Relaxed structures: amorphous Ge28As10Si10Se52

A learned potential made each cell by melting and quenching, and DFT then relaxed it at 0 K.

A cell of the glass, with its volume free (10 As, 28 Ge, 52 Se and 10 Si atoms), relaxed in r2SCAN+rVV10:
100
Lattice="14.2411 0 0 0 14.2411 0 0 0 14.2411" pbc="T T T"
Ge 11.517 0.416 0.153
As 13.925 0.882 0.231
As 9.267 3.816 0.203
Se 3.831 5.291 0.343
Se 13.883 7.796 0.262
Ge 0.258 12.739 0.297
Ge 1.681 4.277 0.411
Si 5.009 3.325 0.658
Ge 2.471 11.622 0.833
Ge 11.664 11.06 0.934
Se 3.701 1.534 1.24
Ge 0.052 5.802 1.409
Se 12.245 4.603 1.59
Ge 13.009 9.176 2.04
Ge 7.431 10.864 2.098
Se 7.912 0.375 2.184
As 1.815 2.646 2.259
Se 8.123 8.456 2.262
Se 6.39 3.948 2.404
Se 13.186 12.528 2.495
Ge 11.643 0.221 2.586
Se 2.522 7.883 3.094
Se 2.373 11.552 3.208
Ge 0.937 9.635 3.313
Si 7.516 2.236 3.447
As 2.952 4.463 3.571
Se 11.998 7.609 3.585
Se 9.564 11.269 3.633
Ge 9.599 13.547 3.551
As 1.04 6.081 3.673
Se 5.688 10.514 3.871
Se 9.272 3.605 3.973
Se 12.685 1.701 4.129
Si 6.899 8.648 4.135
Se 5.792 6.676 4.572
Se 6.137 1.631 5.199
Ge 10.717 2.32 5.345
Se 2.335 1.287 5.48
As 11.994 8.811 5.645
Se 0.367 9.34 5.712
Ge 2.448 3.642 5.827
Ge 12.58 5.054 5.796
Se 9.668 0.161 5.892
Se 8.128 8.785 6.1
Se 12.811 12.725 6.222
Si 6.771 7.022 6.591
Se 2.349 12.215 6.65
Si 7.437 0.506 6.667
Si 0.288 11.371 6.855
Se 4.489 4.142 6.993
Ge 0.54 4.625 7.048
Se 11.906 7.036 7.158
Se 6.792 12.618 7.152
Se 11.389 3.38 7.288
Se 7.889 5.311 7.519
Ge 1.825 0.22 7.561
Se 1.521 6.665 7.906
Se 5.179 7.893 8.038
Se 10.201 10.675 8.195
Ge 3.782 5.97 8.32
Si 12.027 11.994 8.274
Ge 13.861 1.111 8.591
Se 7.75 1.489 8.673
Se 3.783 0.438 9.015
Se 0.939 3.221 8.995
Se 13.89 10.829 8.964
Ge 4.401 12.159 9.268
Ge 7.572 13.411 9.335
Se 11.357 13.677 9.645
Ge 7.036 5.882 9.785
Ge 9.55 12.107 10.015
Se 8.667 7.878 10.305
Se 3.748 5.314 10.587
Ge 1.309 5.365 10.579
Ge 7.158 10.148 10.637
Se 0.416 0.117 10.794
Se 8.621 4.137 10.76
Se 2.534 11.819 11.039
Se 6.017 12.996 11.067
As 11.945 2.931 11.276
Ge 2.953 0.093 11.399
Se 4.962 9.167 11.37
Se 12.305 5.182 11.894
Se 8.927 0.555 12.128
As 10.101 11.113 12.247
Ge 13.986 1.882 12.264
Se 1.696 3.298 12.438
Si 8.538 7.889 12.589
Si 3.891 10.727 12.586
Si 7.711 4.392 12.774
Se 6.052 2.774 12.96
As 7.945 10.165 13.024
Ge 10.425 2.163 13.093
Se 13.281 11.246 13.23
Se 6.853 6.467 13.29
As 9.597 13.055 13.712
Se 10.493 7.713 13.791
Ge 11.036 5.398 13.915
Se 2.494 9.537 13.934
Se 4.563 12.35 14.122

A cell of the glass, with its volume free (10 As, 28 Ge, 52 Se and 10 Si atoms), relaxed in r2SCAN+rVV10:
100
Lattice="14.0287 0 0 0 14.0287 0 0 0 14.0287" pbc="T T T"
Si 6.892 9.926 0.054
Si 4.587 3.044 0.42
Se 5.008 5.281 0.654
Se 10.869 8.277 0.758
Se 8.951 13.611 0.759
Se 2.453 2.496 1.048
Ge 3.946 9.543 1.003
Se 12.502 11.819 1.272
Ge 8.478 8.528 1.355
Se 8.359 6.013 1.57
Se 5.885 11.325 1.573
Se 11.945 4.389 1.706
Ge 0.108 9.001 1.713
Se 5.756 1.648 1.8
Se 1.078 6.679 1.973
Ge 10.696 6.283 2.198
Se 2.794 12.986 2.245
Si 3.61 1.094 2.435
Ge 11.18 13.705 2.36
Ge 11.932 9.886 2.6
Ge 5.294 5.669 3.055
Se 4.7 8.044 3.091
Se 13.641 1.764 3.16
Se 1.549 9.984 3.359
Se 8.487 9.32 3.581
Se 9.041 1.794 3.73
Ge 7.648 5.102 3.801
Ge 2.359 7.744 3.861
Ge 12.459 3.748 3.994
Ge 5.978 10.651 4.16
Se 10.276 12.225 4.183
Se 3.564 4.684 4.29
Se 10.967 6.73 4.486
Ge 2.641 13.19 4.623
Se 6.379 13.218 4.613
Se 3.453 1.37 4.688
Ge 8.594 7.232 4.877
Ge 8.689 13.778 4.896
Si 10.664 2.584 5.174
Si 13.816 1.167 5.331
Ge 0.409 4.755 5.273
Se 0.442 13.017 5.498
Se 3.757 11.419 5.778
Ge 2.694 6.295 6.004
Se 6.137 2.98 6.254
Se 11.769 0.959 6.355
Se 0.964 2.689 6.548
Se 4.667 7.848 6.749
Se 9.63 3.875 6.778
Se 8.412 10.711 6.758
Ge 8.975 8.392 7.085
Ge 5.714 12.498 7.089
Se 13.394 5.91 7.173
Se 8.675 0.165 7.28
Si 7.982 2.36 7.347
As 11.339 8.503 7.818
Se 4.217 0.334 8.31
Ge 4.968 2.834 8.466
Si 4.004 8.15 8.891
As 13.59 4.366 9.006
As 10.862 6.368 8.959
As 0.907 0.016 9.109
As 7.584 8.356 9.135
As 8.369 10.686 9.181
Se 1.968 4.216 9.321
Se 1.046 11.63 9.277
Se 1.763 8.022 9.442
As 10.863 10.344 9.445
Se 4.78 10.251 9.458
Se 7.318 2.543 9.575
Se 12.658 0.133 9.905
Ge 7.135 0.054 10.201
Se 10.553 2.993 10.214
Se 4.743 6.421 10.269
As 12.858 6.309 10.438
Si 2.495 6.098 10.493
Ge 9.376 7.441 10.533
Ge 2.998 11.339 10.66
Ge 3.929 13.659 10.678
Ge 12.798 2.406 11.134
As 1.889 0.869 11.24
Se 9.507 13.884 11.271
Se 10.741 9.184 11.518
Se 8.295 5.788 11.852
Si 10.024 4.293 11.973
Se 5.091 2.744 12.227
Ge 12.765 12.827 12.189
As 5.65 0.382 12.276
Se 7.534 11.099 12.299
Se 12.012 5.312 12.531
Se 1.641 5.606 12.536
Ge 9.786 11.906 12.987
Se 1.144 13.329 12.977
Ge 2.518 11.09 13.146
Si 9.877 0.973 13.247
Se 5.373 8.507 13.266
Se 0.676 9.366 13.309
Se 12.173 1.074 13.403
Se 8.995 3.022 13.619
Ge 2.448 7.432 13.961

A cell of the glass, with its volume free (10 As, 28 Ge, 52 Se and 10 Si atoms), relaxed in r2SCAN+rVV10:
100
Lattice="14.2049 0 0 0 14.2049 0 0 0 14.2049" pbc="T T T"
Se 11.029 4.001 0.011
Se 8.792 1.203 0.099
Ge 10.306 10.185 0.078
Ge 3.04 1.859 0.218
Si 8.773 3.511 0.195
As 7.864 10.404 0.251
Ge 11.148 0.717 0.362
Ge 0.123 9.718 0.406
Se 13.094 6.513 0.451
As 4.025 13.736 0.525
Si 4.255 7.565 0.593
Se 0.607 13.537 0.705
As 14.197 3.015 1.248
Se 4.135 9.733 1.191
Ge 13.298 11.769 1.167
Se 2.452 6.266 1.251
Si 11.306 5.624 1.534
Se 6.023 6.621 1.638
Se 9.647 7.137 1.677
Ge 4.354 4.642 2.068
Ge 11.17 8.966 2.095
As 12.709 1.187 2.247
As 13.543 8.153 2.151
Se 8.018 4.07 2.314
Se 6.253 12.752 2.285
Se 2.035 2.349 2.391
Ge 7.849 10.925 2.774
Se 9.727 12.707 2.959
As 8.9 2.055 3.311
Si 11.233 2.628 3.5
Se 11.884 4.832 3.627
Se 13.331 11.786 3.565
Ge 5.492 8.019 3.93
Si 11.168 11.496 4.281
Se 10.557 9.332 4.365
Si 5.59 13.082 4.426
Se 5.49 1.151 4.736
Se 3.522 12.121 4.707
Se 4.067 6.09 4.819
Se 7.588 7.143 4.927
Ge 8.988 13.584 5.377
Se 0.758 4.824 5.605
Ge 13.735 7.028 5.648
Se 11.532 1.756 5.679
Se 7.093 11.991 5.746
Ge 9.06 2.343 5.806
Se 1.53 8.717 5.952
Se 1.777 0.754 6.329
Se 10.851 12.312 6.334
Si 3.379 7.422 6.466
Se 9.478 4.67 6.739
Se 4.946 9.055 6.87
As 2.744 12.776 6.904
Si 6.922 7.812 6.954
Ge 5.681 1.076 7.137
Ge 11.781 3.796 7.311
Se 13.279 10.439 7.631
Si 1.02 5.27 7.786
Se 8.479 9.152 7.946
As 5.03 13.04 7.905
Ge 7.911 1.743 7.972
Se 4.439 2.846 8.202
Se 13.521 6.763 8.224
Ge 2.294 1.873 8.341
Se 3.005 6.239 8.411
Ge 0.833 8.93 8.482
Se 8.748 13.765 8.482
Se 6.657 6.206 8.595
Se 0.696 3.459 9.146
Ge 8.756 4.063 9.156
Se 12.552 13.793 9.166
Se 10.997 2.655 9.503
Si 8.283 7.559 9.576
Ge 12.573 11.437 9.651
Se 10.217 6.405 9.955
As 10.435 0.313 10.091
Ge 4.335 13.835 10.102
Se 2.069 0.366 10.196
Se 10.483 10.767 10.542
Se 0.135 11.129 11.245
Se 5.896 0.951 11.362
Ge 2.657 8.834 11.484
Se 4.448 11.831 11.473
Se 7.66 8.288 11.591
Se 0.645 7.368 11.709
Ge 10.959 8.956 12.141
Ge 9.425 6.653 12.421
Ge 13.427 9.195 12.403
Se 12.072 1.397 12.533
Se 4.395 7.135 12.544
Ge 14.123 14.192 12.466
Se 7.696 4.52 12.76
Ge 5.734 13.329 12.905
Se 7.893 12.339 12.979
Ge 2.681 5.287 13.06
Se 0.922 2.338 13.233
As 2.399 12.575 13.229
Ge 2.401 10.123 13.768
Se 4.623 3.593 13.882
Se 11.405 12.444 14.004

A cell of the glass, with its volume free (10 As, 28 Ge, 52 Se and 10 Si atoms), relaxed in r2SCAN+rVV10:
100
Lattice="13.9375 0 0 0 13.9375 0 0 0 13.9375" pbc="T T T"
Ge 7.631 2.243 0.153
As 13.886 1.048 0.368
Ge 12.289 3.659 0.544
Si 1.5 2.851 0.715
Se 4.139 5.738 0.712
Se 7.668 7.479 0.747
Ge 9.11 12.729 1.018
Se 7.168 0.091 1.092
Se 0.648 4.985 1.118
Se 3.301 12.931 1.185
Se 11.363 6.147 1.253
Se 4.921 9.819 1.316
Ge 0.395 11.048 1.319
Se 12.073 9.701 1.426
As 7.716 4.241 1.466
Se 8.629 10.581 2.125
Se 11.028 13.431 2.107
Ge 5.415 4.378 2.232
Ge 1.132 13.718 2.402
Se 4.811 2.132 2.634
Si 4.262 11.465 2.708
Ge 2.42 2.022 2.751
Se 12.378 2.613 2.923
Ge 9.322 2.95 3.338
Ge 10.962 11.209 3.26
Ge 13.895 4.335 3.409
Ge 10.564 5.491 3.611
Se 0.823 10.073 3.556
As 9.309 7.744 3.665
Se 5.951 12.551 3.953
Si 7.441 10.865 4.161
Se 12.822 6.151 4.431
Ge 5.046 5.608 4.486
Se 1.85 3.541 4.554
Se 3.312 7.328 4.584
Se 5.997 9.187 4.584
As 2.831 10.861 4.558
Se 7.673 4.084 4.887
As 7.211 7.139 4.892
Se 9.288 0.885 5.018
Se 2.677 13.276 5.046
Se 12.263 12.855 5.377
Ge 9.704 8.782 5.883
Se 8.873 11.083 5.917
Se 5.771 1.432 6.157
Si 7.932 2.193 6.156
Se 12.081 9.015 6.183
Se 12.202 2.592 6.747
Se 4.522 4.813 6.702
Si 3.403 6.839 6.813
As 9.666 5.281 6.929
Si 12.472 11.155 6.879
Ge 13.128 0.421 7.104
Ge 1.44 13.277 7.079
As 8.171 7.255 7.242
Se 1.221 7.069 7.505
Se 0.74 11.014 7.542
Se 4.965 12.095 8.018
Si 5.783 0.3 8.115
Se 4.712 8.307 8.066
As 8.551 3.314 8.193
Se 11.095 11.594 8.65
Ge 10.807 2.559 8.699
Se 10.889 6.423 8.792
Se 1.024 2.377 8.906
Se 7.847 13.904 9.004
Ge 2.416 0.46 9.155
As 12.714 13.23 9.296
Se 4.465 1.6 9.456
Se 6.553 5.358 9.635
Si 1.577 7.515 9.738
Ge 6.665 11.907 9.717
Se 7.979 9.996 9.766
Ge 4.854 6.942 10.034
Ge 11.079 4.527 10.195
Se 2.35 9.615 10.341
As 11.36 0.945 10.435
Se 2.852 5.774 10.504
Ge 13.539 2.108 10.814
Se 13.526 7.616 10.846
Se 2.001 13.249 11.248
Se 13.158 4.397 11.388
Ge 6.964 4.584 11.844
Si 0.632 9.388 11.854
Se 13.118 11.175 11.945
Se 5.972 12.124 11.941
Se 5.294 8.242 12.001
Ge 9.403 4.577 12.087
Se 10.39 8.275 12.074
Se 6.224 2.365 12.185
Ge 7.541 10.133 12.25
Si 1.172 1.145 12.329
Se 2.726 2.795 12.729
Se 9.711 11.986 12.732
Ge 11.312 10.201 13.165
Se 9.898 2.52 13.267
Ge 6.04 6.349 13.334
Ge 3.53 10.803 13.415
Ge 9.633 6.554 13.62
Se 1.503 9.022 13.935

A cell of the glass, with its volume free (10 As, 28 Ge, 52 Se and 10 Si atoms), relaxed in r2SCAN+rVV10:
100
Lattice="14.147 0 0 0 14.147 0 0 0 14.147" pbc="T T T"
Ge 5.824 7.02 0.535
Ge 9.658 6.843 0.691
As 1.869 7.085 0.726
Se 1.987 10.498 0.712
Se 3.378 3.494 0.846
Ge 13.789 10.744 0.983
Se 10.633 9.017 1.105
Se 2.797 0.036 1.194
Si 5.525 10.781 1.231
Ge 0.265 0.38 1.338
Ge 12.906 8.467 1.347
Ge 11.943 4.282 1.434
Se 7.78 11.167 1.494
Se 4.869 8.688 1.927
Se 6.604 5.301 2.016
Se 7.153 0.711 2.539
As 0.92 5.66 2.535
Se 13.051 12.354 2.517
Ge 4.45 4.507 2.731
Se 11.244 2.411 2.95
Se 4.583 11.873 2.999
Se 0.901 1.878 3.237
Ge 6.85 12.567 3.154
As 13.564 7.439 3.486
As 3.048 6.432 3.608
Se 1.118 9.107 4.012
Se 10.119 5.883 4.141
Si 13.083 2.21 4.25
Se 4.457 2.763 4.37
Se 10.714 9.994 4.396
Si 6.418 1.562 4.529
Ge 13.8 11.153 4.753
Se 1.722 12.468 4.998
Se 8.274 2.683 5.196
Ge 10.027 7.996 5.342
Se 13.561 4.164 5.45
Ge 7.351 12.378 5.53
Se 12.602 0.409 5.624
Se 4.449 9.551 5.738
As 6.464 6.085 5.773
As 9.579 13.224 5.919
Ge 11.418 5.062 5.968
Se 2.735 5.896 5.976
Se 5.705 14.11 6.05
Ge 0.644 7.67 6.182
Si 0.598 13.937 6.273
Ge 7.871 8.011 6.443
Ge 6.601 10.153 6.54
Se 1.957 1.58 6.633
Ge 11.226 11.307 6.551
Ge 4.583 7.347 6.67
Se 11.741 7.245 6.994
Ge 8.24 3.318 7.519
Se 10.643 3.548 7.629
Se 1.399 9.507 7.641
As 6.762 5.216 8.096
Se 4.27 3.221 8.217
Se 9.967 9.882 8.248
Ge 8.974 13.597 8.197
Se 0.354 13.154 8.439
As 8.369 7.069 8.581
Si 1.946 0.61 8.698
Ge 7.616 1.334 9.022
Se 0.48 6.13 9.123
Se 4.404 7.373 9.073
Se 6.298 10.417 9.067
Se 3.885 13.595 9.102
Ge 8.57 11.425 9.323
Se 11.067 13.909 9.301
Ge 5.159 1.418 9.438
Si 0.74 8.376 9.445
Ge 12.151 6.466 9.576
Si 6.504 8.11 9.765
Se 12.715 8.936 10.166
Se 1.224 2.135 10.257
Ge 3.214 3.842 10.401
Se 11.366 3.297 10.929
Se 1.97 9.076 11.225
Se 8.161 1.338 11.373
Se 7.868 5.131 11.427
Ge 8.368 7.644 11.444
Ge 9.897 13.85 11.352
Se 4.693 2.128 11.697
Se 8.961 11.644 11.667
Se 1.786 13.135 12.021
Si 9.958 4.658 12.139
Ge 13.983 9.037 12.29
Ge 2.27 1.327 12.6
Se 10.93 6.625 12.611
Se 4.694 6.337 12.721
Se 12.988 11.093 12.907
Si 11.664 2.327 12.986
Se 11.465 0.064 13.117
Se 4.9 11.669 13.362
As 2.698 5.207 13.484
As 13.809 7.029 13.715
Se 7.695 8.218 13.863
Si 2.771 12.425 13.912
Se 13.535 3.043 13.992
Se 9.884 3.362 14.119

A cell of the glass, with its volume free (10 As, 28 Ge, 52 Se and 10 Si atoms), relaxed in r2SCAN+rVV10:
100
Lattice="14.14 0 0 0 14.14 0 0 0 14.14" pbc="T T T"
Se 12.958 4.455 0.064
Se 6.226 13.672 0.075
Si 4.697 8.185 0.288
As 8.831 2.749 0.633
Se 11.619 7.62 0.644
Ge 6.105 6.217 0.665
Ge 5.045 11.786 0.838
Se 1.993 2.671 1.361
Ge 9.493 8.701 1.438
Se 8.35 6.4 1.645
Ge 10.035 13.059 1.649
Se 12.941 0.792 1.66
Ge 13.816 3.054 1.688
Se 1.29 6.882 1.651
Se 11.912 11.363 1.699
Ge 5.444 4.174 1.905
Ge 3.154 8.253 2.175
Se 8.143 11.475 2.386
Se 2.498 10.389 3.107
Ge 4.795 10.918 3.135
Ge 3.239 3.794 3.156
Se 4.399 1.437 3.518
Se 8.194 0.925 3.563
As 6.161 8.86 3.581
Se 12.97 3.681 3.853
Se 6.893 4.207 3.9
Se 4.395 7.196 3.9
Ge 13.08 1.306 3.954
Ge 12.159 7.143 4.041
Se 9.976 8.56 3.966
Ge 11.378 10.623 4.248
Ge 7.679 12.84 4.237
Si 6.425 2.083 4.442
Se 13.582 9.228 4.637
Se 1.058 0.824 4.968
Se 5.42 12.375 4.999
Se 11.787 14.087 5.396
Ge 4.104 0.44 5.858
Si 6.217 9.146 5.944
Se 9.025 12.189 6.106
Ge 2.348 3.825 6.291
Se 12.106 6.645 6.532
Si 13.81 14.036 6.54
Se 6.255 1.468 6.63
Se 7.27 7.207 6.557
Se 4.549 5.076 6.821
Si 12.983 8.677 6.834
Se 0.795 12.107 6.837
Se 4.13 9.491 6.906
Si 7.77 10.511 7.032
As 8.983 8.526 7.698
Se 11.624 10.348 7.698
Se 0.988 5.276 8.016
Se 9.929 2.04 8.053
Se 2.806 2.022 8.161
Se 13.588 1.169 8.422
Se 0.541 8.836 8.357
Ge 3.328 6.544 8.52
Ge 5.163 3.403 8.634
Ge 13.761 11.068 8.676
Se 7.662 4.688 8.899
As 6.688 11.604 8.856
Si 5.008 9.915 9.009
Ge 9.911 5.966 9.413
Ge 11.451 0.957 9.543
Ge 1.972 3.774 9.561
Se 10.511 12.873 9.664
Si 8.79 2.949 9.788
Se 5.761 7.945 9.941
Si 7.972 8.612 9.908
As 4.001 13.037 10.304
As 1.677 13.822 10.363
Se 3.841 4.893 10.473
Se 3.426 10.697 10.472
Se 8.017 10.763 10.659
Se 7.639 1.446 11.062
Se 0.327 3.099 11.123
As 0.473 11.823 11.056
Se 10.338 4.017 11.184
Se 9.135 7.328 11.343
Si 11.115 12.33 11.79
Ge 11.799 1.977 11.854
Se 14.084 6.785 11.923
Se 11.163 10.079 11.988
Se 3.777 1.883 12.307
Se 13.088 13.295 12.318
Ge 1.416 1.145 12.506
Se 3.364 7.699 12.649
Ge 9.462 1.417 12.72
Ge 4.348 13.753 12.677
As 6.789 4.924 12.778
Ge 1.009 4.752 13.036
Se 9.425 13.063 13.245
Ge 1.17 7.864 13.565
As 9.125 5.033 13.699
Se 6.079 9.903 13.869
Se 0.492 10.095 13.948
As 6.432 2.827 14.128
Ge 12.288 9.729 14.093
Se 2.918 12.426 14.091
